Relaxed surfaces of Mg2SnN (P63/mmc)

Miller indices refer to the conventional cell with roughly a = 3.2 Å, c = 14.7 Å. A slab's termination, or an adsorbate's site, needn't be the most stable one. Unless it was free, the lattice is the bulk crystal's, which may come from another functional.

A (0001) slab (4 Mg, 2 N and 2 Sn atoms), relaxed in r2SCAN with the first 3 atoms held:
8
Lattice="3.2246 0 0 -1.6123 2.7926 0 0 0 26.5893" pbc="T T F"
Sn 0 1.862 11.928
Mg 1.612 0.931 14.661
N 0 0 15.679
Mg 0 1.862 7.32
N 0 0 8.2
Mg 1.612 0.931 9.371
Mg 0 1.862 16.696
Sn 1.612 0.931 19.497
